Relaxed surfaces of LuRbN4O12 (P-421c)

Miller indices refer to the conventional cell with roughly a = 7.9 Å, c = 9.3 Å. A slab's termination, or an adsorbate's site, needn't be the most stable one. Unless it was free, the lattice is the bulk crystal's, which may come from another functional.

A (001) slab (4 Lu, 16 N, 48 O and 4 Rb atoms), relaxed in r2SCAN:
72
Lattice="7.5946 0 0 0 7.5946 0 0 0 33.4024" pbc="T T F"
O 7.324 1.359 7.964
O 6.038 3.12 7.952
O 1.557 4.474 7.952
O 0.271 6.236 7.964
N 6.5 2.155 8.51
N 1.094 5.44 8.51
O 6.18 1.852 9.725
O 1.414 5.743 9.725
Lu 0 0 9.801
Rb 3.797 3.797 9.836
O 1.94 1.305 9.852
O 5.654 6.289 9.852
N 2.241 1.005 11.066
N 5.353 6.589 11.066
O 3.263 1.389 11.584
O 4.331 6.205 11.584
O 1.386 0.277 11.663
O 6.208 7.317 11.663
O 7.018 2.403 12.586
O 5.191 3.599 12.556
O 2.404 3.995 12.556
O 0.576 5.192 12.586
N 5.996 2.777 13.105
N 1.598 4.818 13.105
O 5.64 2.381 14.274
O 1.955 5.214 14.274
Rb 0 0 14.396
Lu 3.797 3.797 14.418
O 2.391 1.942 14.543
O 5.204 5.653 14.543
N 2.778 1.586 15.714
N 4.816 6.008 15.714
O 2.405 0.561 16.23
O 5.189 7.033 16.23
O 3.591 2.395 16.272
O 4.003 5.2 16.272
O 7.389 1.402 17.13
O 0.206 6.192 17.13
O 6.202 3.236 17.173
O 1.392 4.358 17.173
N 6.576 2.211 17.688
N 1.019 5.384 17.688
O 6.188 1.855 18.859
O 1.407 5.739 18.859
Lu 0 0 18.984
Rb 3.797 3.797 19.006
O 1.843 1.416 19.128
O 5.752 6.178 19.128
N 2.199 1.02 20.297
N 5.396 6.574 20.297
O 1.393 0.198 20.846
O 3.221 1.395 20.817
O 4.374 6.2 20.817
O 6.201 7.396 20.846
O 5.183 3.52 21.739
O 2.411 4.075 21.739
O 7.06 2.408 21.819
O 0.534 5.187 21.819
N 6.039 2.792 22.337
N 1.556 4.802 22.337
Rb 0 0 23.566
O 5.738 2.492 23.55
Lu 3.797 3.797 23.601
O 1.857 5.103 23.55
O 2.383 1.945 23.678
O 5.212 5.649 23.678
N 2.703 1.643 24.893
N 4.892 5.952 24.893
O 3.526 2.439 25.438
O 4.068 5.156 25.438
O 2.24 0.677 25.451
O 5.354 6.917 25.451

A (110) slab (4 Lu, 16 N, 48 O and 4 Rb atoms), relaxed in r2SCAN:
72
Lattice="9.19 0 0 0 10.7403 0 0 0 27.8131" pbc="T T F"
O 6.368 1.348 8.012
O 1.773 4.022 8.012
N 5.825 0.938 8.994
N 1.23 4.432 8.994
O 4.576 0.663 9.058
O 9.171 4.707 9.058
O 2.75 7.579 9.899
O 7.345 8.531 9.899
O 6.459 0.73 10.107
O 1.864 4.64 10.107
O 7.332 6.409 10.412
N 7.876 7.561 10.379
N 3.281 8.55 10.379
O 2.737 9.701 10.412
O 9.054 7.611 10.893
O 4.459 8.5 10.893
Rb 4.582 5.434 11.173
Rb 9.177 10.677 11.173
Lu 4.619 0.048 11.277
Lu 0.024 5.322 11.277
O 4.569 2.358 11.707
O 9.164 3.013 11.707
O 2.754 1.238 12.013
O 7.349 4.132 12.013
N 3.355 2.36 12.114
N 7.95 3.01 12.114
O 1.866 6.214 12.409
O 6.461 9.897 12.409
O 7.426 2.018 12.563
O 2.831 3.352 12.563
O 6.433 6.649 13.264
O 1.838 9.461 13.264
O 0.154 5.651 13.592
N 1.318 6.191 13.558
N 5.913 9.92 13.558
O 4.749 10.459 13.592
O 4.749 5.651 14.221
O 0.154 10.459 14.221
N 5.913 6.191 14.255
N 1.318 9.92 14.255
O 1.838 6.649 14.549
O 6.433 9.461 14.549
O 2.831 2.018 15.25
O 7.426 3.352 15.25
O 6.461 6.214 15.404
O 1.866 9.897 15.404
N 7.95 2.36 15.699
N 3.355 3.01 15.699
O 7.349 1.238 15.8
O 2.754 4.132 15.8
O 9.164 2.358 16.106
O 4.569 3.013 16.106
Lu 0.024 0.048 16.536
Lu 4.619 5.322 16.536
Rb 9.177 5.434 16.64
Rb 4.582 10.677 16.64
O 4.459 7.611 16.92
O 9.054 8.5 16.92
O 2.737 6.409 17.401
N 3.281 7.561 17.435
N 7.876 8.55 17.435
O 7.332 9.701 17.401
O 1.864 0.73 17.706
O 6.459 4.64 17.706
O 7.345 7.579 17.914
O 2.75 8.531 17.914
O 9.171 0.663 18.755
N 1.23 0.938 18.819
N 5.825 4.432 18.819
O 4.576 4.707 18.755
O 1.773 1.348 19.801
O 6.368 4.022 19.801
